Relaxed structures from a DFT study of Hf(HCl)(NH)Cl2 adsorbed on Hf/N-terminated HfN(100)

They can include metastable forms and reference structures, such as a clean host or a free molecule. Learned potentials proposed many of the starting structures, and made any amorphous part.

A slab (Cl3H2Hf41N41, net moment 0.7 μB), relaxed in rev-vdW-DF2 with the first 40 atoms held:
87
Lattice="10.1277 0 0 0 10.1277 0 0 0 25" pbc="T T F"
N 0.01 0 6
Hf 5.074 0 6
N 3.048 1.013 6
Hf 8.112 1.013 6
Hf 1.023 2.026 6
N 6.087 2.026 6
Hf 4.061 3.038 6
N 9.125 3.038 6
N 2.035 4.051 6
Hf 7.099 4.051 6
Hf 0.01 5.064 6
N 5.074 5.064 6
Hf 3.048 6.077 6
N 8.112 6.077 6
N 1.023 7.089 6
Hf 6.087 7.089 6
N 4.061 8.102 6
Hf 9.125 8.102 6
Hf 2.035 9.115 6
N 7.099 9.115 6
Hf 0.01 0 8.265
N 5.074 0 8.265
Hf 3.048 1.013 8.265
N 8.112 1.013 8.265
N 1.023 2.026 8.265
Hf 6.087 2.026 8.265
N 4.061 3.038 8.265
Hf 9.125 3.038 8.265
Hf 2.035 4.051 8.265
N 7.099 4.051 8.265
N 0.01 5.064 8.265
Hf 5.074 5.064 8.265
N 3.048 6.077 8.265
Hf 8.112 6.077 8.265
Hf 1.023 7.089 8.265
N 6.087 7.089 8.265
Hf 4.061 8.102 8.265
N 9.125 8.102 8.265
N 2.035 9.115 8.265
Hf 7.099 9.115 8.265
Hf 5.058 0.011 10.52
Hf 8.143 1.025 10.515
Hf 4.03 3.028 10.523
Hf 7.12 4.036 10.525
Hf 0.014 5.027 10.523
Hf 3.035 6.058 10.519
Hf 6.088 7.088 10.51
Hf 9.133 8.11 10.518
Hf 2.025 9.143 10.52
N 0.013 0.008 10.573
N 3.042 1.016 10.564
N 6.085 2.025 10.56
N 9.118 3.036 10.569
N 2.033 4.053 10.554
N 5.076 5.058 10.559
N 8.117 6.073 10.561
N 1.023 7.085 10.564
N 4.055 8.097 10.557
N 7.098 9.123 10.563
Hf 1.018 2.035 10.667
Hf 6.078 2.019 12.696
Hf 5.085 5.065 12.697
Hf 8.108 6.093 12.703
Hf 1.023 7.087 12.701
Hf 4.061 8.091 12.697
Hf 7.083 9.107 12.703
Hf 3.099 0.971 12.815
N 8.081 0.989 12.762
N 4.079 3.04 12.799
Hf 2.076 4.104 12.81
N 7.074 4.059 12.837
N 0.001 5.083 12.785
N 3.061 6.104 12.806
N 6.082 7.085 12.84
N 9.116 8.085 12.847
N 2.044 9.088 12.794
N 5.099 10.112 12.813
Hf 10.11 10.053 12.804
N 1.015 2.043 12.91
Hf 9.059 3.06 12.93
Hf 0.899 2.015 15.021
N 9.232 2.828 15.063
Cl 2.204 4.172 15.419
Cl 3.178 0.799 15.476
H 8.51 3.154 15.709
H 1.769 0.629 17.595
Cl 0.601 1.208 17.682

A slab (Cl3H2Hf41N41), relaxed in rev-vdW-DF2 with the first 40 atoms held:
87
Lattice="10.1277 0 0 0 10.1277 0 0 0 25" pbc="T T F"
N 0.01 0 6
Hf 5.074 0 6
N 3.048 1.013 6
Hf 8.112 1.013 6
Hf 1.023 2.026 6
N 6.087 2.026 6
Hf 4.061 3.038 6
N 9.125 3.038 6
N 2.035 4.051 6
Hf 7.099 4.051 6
Hf 0.01 5.064 6
N 5.074 5.064 6
Hf 3.048 6.077 6
N 8.112 6.077 6
N 1.023 7.089 6
Hf 6.087 7.089 6
N 4.061 8.102 6
Hf 9.125 8.102 6
Hf 2.035 9.115 6
N 7.099 9.115 6
Hf 0.01 0 8.265
N 5.074 0 8.265
Hf 3.048 1.013 8.265
N 8.112 1.013 8.265
N 1.023 2.026 8.265
Hf 6.087 2.026 8.265
N 4.061 3.038 8.265
Hf 9.125 3.038 8.265
Hf 2.035 4.051 8.265
N 7.099 4.051 8.265
N 0.01 5.064 8.265
Hf 5.074 5.064 8.265
N 3.048 6.077 8.265
Hf 8.112 6.077 8.265
Hf 1.023 7.089 8.265
N 6.087 7.089 8.265
Hf 4.061 8.102 8.265
N 9.125 8.102 8.265
N 2.035 9.115 8.265
Hf 7.099 9.115 8.265
Hf 5.074 0.002 10.517
Hf 8.128 1.037 10.513
Hf 1.013 2.059 10.518
Hf 4.05 3.048 10.519
Hf 7.135 4.06 10.517
Hf 3.024 6.069 10.517
Hf 6.103 7.085 10.516
Hf 9.129 8.081 10.518
Hf 2.031 9.112 10.514
N 0.011 0.005 10.565
N 3.042 1.018 10.558
N 6.088 2.034 10.562
N 9.124 3.029 10.563
N 2.035 4.056 10.564
N 5.082 5.066 10.56
N 8.113 6.076 10.56
N 1.015 7.079 10.586
N 4.063 8.095 10.561
N 7.105 9.124 10.556
Hf 0 5.051 10.675
Hf 0.016 0.001 12.703
Hf 3.055 1.001 12.699
Hf 6.073 2.023 12.698
Hf 5.075 5.072 12.692
Hf 4.074 8.114 12.707
Hf 7.096 9.129 12.695
N 8.105 1 12.813
N 1.043 2.011 12.781
N 4.091 3.032 12.806
Hf 2.103 4.05 12.808
N 7.076 4.056 12.78
N 3.074 6.097 12.798
Hf 8.072 6.13 12.812
N 6.062 7.108 12.804
Hf 1.056 7.153 12.782
N 9.123 8.137 12.8
N 2.043 9.133 12.85
N 5.08 0.006 12.851
Hf 9.108 3.001 12.941
N 0.004 5.051 12.906
N 9.236 3.256 15.01
Hf 10.11 5.041 15.054
Cl 2.313 4.121 15.478
Cl 8.005 6.341 15.464
H 8.93 2.722 15.827
H 1.975 5.89 17.154
Cl 0.785 6.416 17.334

A slab (Cl3H2Hf41N41), relaxed in rev-vdW-DF2 with the first 40 atoms held:
87
Lattice="10.1277 0 0 0 10.1277 0 0 0 25" pbc="T T F"
N 0.01 0 6
Hf 5.074 0 6
N 3.048 1.013 6
Hf 8.112 1.013 6
Hf 1.023 2.026 6
N 6.087 2.026 6
Hf 4.061 3.038 6
N 9.125 3.038 6
N 2.035 4.051 6
Hf 7.099 4.051 6
Hf 0.01 5.064 6
N 5.074 5.064 6
Hf 3.048 6.077 6
N 8.112 6.077 6
N 1.023 7.089 6
Hf 6.087 7.089 6
N 4.061 8.102 6
Hf 9.125 8.102 6
Hf 2.035 9.115 6
N 7.099 9.115 6
Hf 0.01 0 8.265
N 5.074 0 8.265
Hf 3.048 1.013 8.265
N 8.112 1.013 8.265
N 1.023 2.026 8.265
Hf 6.087 2.026 8.265
N 4.061 3.038 8.265
Hf 9.125 3.038 8.265
Hf 2.035 4.051 8.265
N 7.099 4.051 8.265
N 0.01 5.064 8.265
Hf 5.074 5.064 8.265
N 3.048 6.077 8.265
Hf 8.112 6.077 8.265
Hf 1.023 7.089 8.265
N 6.087 7.089 8.265
Hf 4.061 8.102 8.265
N 9.125 8.102 8.265
N 2.035 9.115 8.265
Hf 7.099 9.115 8.265
Hf 8.112 1.012 10.513
Hf 1.033 2.037 10.518
Hf 4.054 3.064 10.526
Hf 7.092 4.058 10.518
Hf 0.042 5.074 10.52
Hf 6.061 7.085 10.527
Hf 9.145 8.089 10.514
Hf 2.042 9.081 10.521
Hf 5.065 10.113 10.516
N 0.016 -0.001 10.564
N 3.049 1.008 10.56
N 6.081 2.022 10.553
N 9.128 3.044 10.562
N 2.038 4.053 10.557
N 5.067 5.071 10.553
N 8.113 6.077 10.559
N 1.016 7.09 10.56
N 4.058 8.103 10.556
N 7.104 9.11 10.556
Hf 3.037 6.086 10.683
Hf 0.007 0.017 12.702
Hf 3.051 1.013 12.693
Hf 6.094 2.01 12.694
Hf 9.112 3.032 12.699
Hf 8.11 6.074 12.695
Hf 7.113 9.116 12.698
N 5.091 0.025 12.807
N 8.112 1.01 12.843
N 1.013 2.001 12.812
N 4.079 3.022 12.824
Hf 2.022 3.988 12.792
N 7.122 4.039 12.82
Hf 5.13 5.032 12.757
N 10.118 5.043 12.784
N 6.109 7.09 12.823
N 9.101 8.116 12.822
Hf 4.108 8.156 12.802
N 2.036 9.145 12.783
N 3.037 6.085 12.927
Hf 0.954 7.122 12.896
Hf 2.892 6.199 15.029
N 1.131 7.015 15.043
Cl 2.164 3.795 15.527
Cl 4.284 8.197 15.487
Cl 5.272 4.645 15.635
H 4.156 3.849 15.675
H 0.462 7.388 15.718

A slab (Cl3H2Hf41N41, net moment 0.7 μB), relaxed in rev-vdW-DF2 with the first 40 atoms held:
87
Lattice="10.1277 0 0 0 10.1277 0 0 0 25" pbc="T T F"
N 0.01 0 6
Hf 5.074 0 6
N 3.048 1.013 6
Hf 8.112 1.013 6
Hf 1.023 2.026 6
N 6.087 2.026 6
Hf 4.061 3.038 6
N 9.125 3.038 6
N 2.035 4.051 6
Hf 7.099 4.051 6
Hf 0.01 5.064 6
N 5.074 5.064 6
Hf 3.048 6.077 6
N 8.112 6.077 6
N 1.023 7.089 6
Hf 6.087 7.089 6
N 4.061 8.102 6
Hf 9.125 8.102 6
Hf 2.035 9.115 6
N 7.099 9.115 6
Hf 0.01 0 8.265
N 5.074 0 8.265
Hf 3.048 1.013 8.265
N 8.112 1.013 8.265
N 1.023 2.026 8.265
Hf 6.087 2.026 8.265
N 4.061 3.038 8.265
Hf 9.125 3.038 8.265
Hf 2.035 4.051 8.265
N 7.099 4.051 8.265
N 0.01 5.064 8.265
Hf 5.074 5.064 8.265
N 3.048 6.077 8.265
Hf 8.112 6.077 8.265
Hf 1.023 7.089 8.265
N 6.087 7.089 8.265
Hf 4.061 8.102 8.265
N 9.125 8.102 8.265
N 2.035 9.115 8.265
Hf 7.099 9.115 8.265
Hf 5.058 0.011 10.52
Hf 8.143 1.025 10.515
Hf 4.03 3.028 10.523
Hf 7.12 4.036 10.524
Hf 0.014 5.027 10.523
Hf 3.035 6.058 10.519
Hf 6.088 7.088 10.51
Hf 9.133 8.11 10.518
Hf 2.025 9.143 10.52
N 0.013 0.008 10.574
N 3.042 1.016 10.564
N 6.085 2.025 10.56
N 9.118 3.036 10.57
N 2.033 4.052 10.554
N 5.076 5.058 10.559
N 8.117 6.073 10.561
N 1.023 7.085 10.564
N 4.055 8.097 10.557
N 7.098 9.123 10.563
Hf 1.018 2.035 10.667
Hf 6.077 2.019 12.696
Hf 5.085 5.065 12.697
Hf 8.108 6.093 12.703
Hf 1.023 7.087 12.701
Hf 4.061 8.091 12.697
Hf 7.083 9.107 12.703
Hf 3.099 0.971 12.815
N 8.081 0.989 12.762
N 4.079 3.04 12.799
Hf 2.076 4.104 12.81
N 7.074 4.059 12.836
N 0.001 5.083 12.785
N 3.061 6.104 12.806
N 6.082 7.085 12.84
N 9.116 8.085 12.847
N 2.044 9.088 12.795
N 5.099 10.112 12.812
Hf 10.11 10.053 12.805
N 1.015 2.043 12.911
Hf 9.059 3.06 12.93
Hf 0.898 2.014 15.021
N 9.232 2.828 15.062
Cl 2.204 4.17 15.419
Cl 3.184 0.798 15.476
H 8.515 3.156 15.712
H 1.778 0.583 17.531
Cl 0.61 1.155 17.669

A slab (Cl3H2Hf41N41), relaxed in rev-vdW-DF2 with the first 40 atoms held:
87
Lattice="10.1277 0 0 0 10.1277 0 0 0 25" pbc="T T F"
N 0.01 0 6
Hf 5.074 0 6
N 3.048 1.013 6
Hf 8.112 1.013 6
Hf 1.023 2.026 6
N 6.087 2.026 6
Hf 4.061 3.038 6
N 9.125 3.038 6
N 2.035 4.051 6
Hf 7.099 4.051 6
Hf 0.01 5.064 6
N 5.074 5.064 6
Hf 3.048 6.077 6
N 8.112 6.077 6
N 1.023 7.089 6
Hf 6.087 7.089 6
N 4.061 8.102 6
Hf 9.125 8.102 6
Hf 2.035 9.115 6
N 7.099 9.115 6
Hf 0.01 0 8.265
N 5.074 0 8.265
Hf 3.048 1.013 8.265
N 8.112 1.013 8.265
N 1.023 2.026 8.265
Hf 6.087 2.026 8.265
N 4.061 3.038 8.265
Hf 9.125 3.038 8.265
Hf 2.035 4.051 8.265
N 7.099 4.051 8.265
N 0.01 5.064 8.265
Hf 5.074 5.064 8.265
N 3.048 6.077 8.265
Hf 8.112 6.077 8.265
Hf 1.023 7.089 8.265
N 6.087 7.089 8.265
Hf 4.061 8.102 8.265
N 9.125 8.102 8.265
N 2.035 9.115 8.265
Hf 7.099 9.115 8.265
Hf 5.107 0.01 10.518
Hf 1.001 2.022 10.518
Hf 4.085 3.023 10.513
Hf 7.108 4.015 10.517
Hf 0.006 5.047 10.516
Hf 3.05 6.076 10.517
Hf 6.096 7.101 10.519
Hf 9.117 8.126 10.517
Hf 2.033 9.119 10.514
N 0 0.007 10.586
N 3.053 1.012 10.565
N 6.078 2.027 10.563
N 9.125 3.038 10.56
N 2.044 4.045 10.556
N 5.082 5.062 10.562
N 8.115 6.069 10.56
N 1.016 7.087 10.561
N 4.067 8.109 10.558
N 7.104 9.116 10.564
Hf 8.099 1.022 10.675
Hf 3.049 1.007 12.703
Hf 2.05 4.054 12.695
Hf 5.071 5.077 12.698
Hf 8.12 6.075 12.692
Hf 1.035 7.076 12.707
Hf 4.05 8.095 12.699
N 1.058 2.028 12.8
N 4.048 3.046 12.812
Hf 9.179 3.079 12.813
N 7.104 4.075 12.78
N 0.029 5.089 12.804
N 6.08 7.059 12.806
N 9.145 8.076 12.799
Hf 7.098 9.047 12.808
N 2.053 9.108 12.85
Hf 0.073 10.094 12.782
N 5.059 10.107 12.781
N 8.1 1.019 12.906
Hf 6.049 2.042 12.941
N 3.054 6.071 12.851
N 6.304 1.915 15.01
Hf 8.089 1.04 15.054
Cl 9.389 3.145 15.464
Cl 7.168 8.837 15.477
H 5.77 2.221 15.826
H 8.943 9.169 17.148
Cl 9.468 0.231 17.332
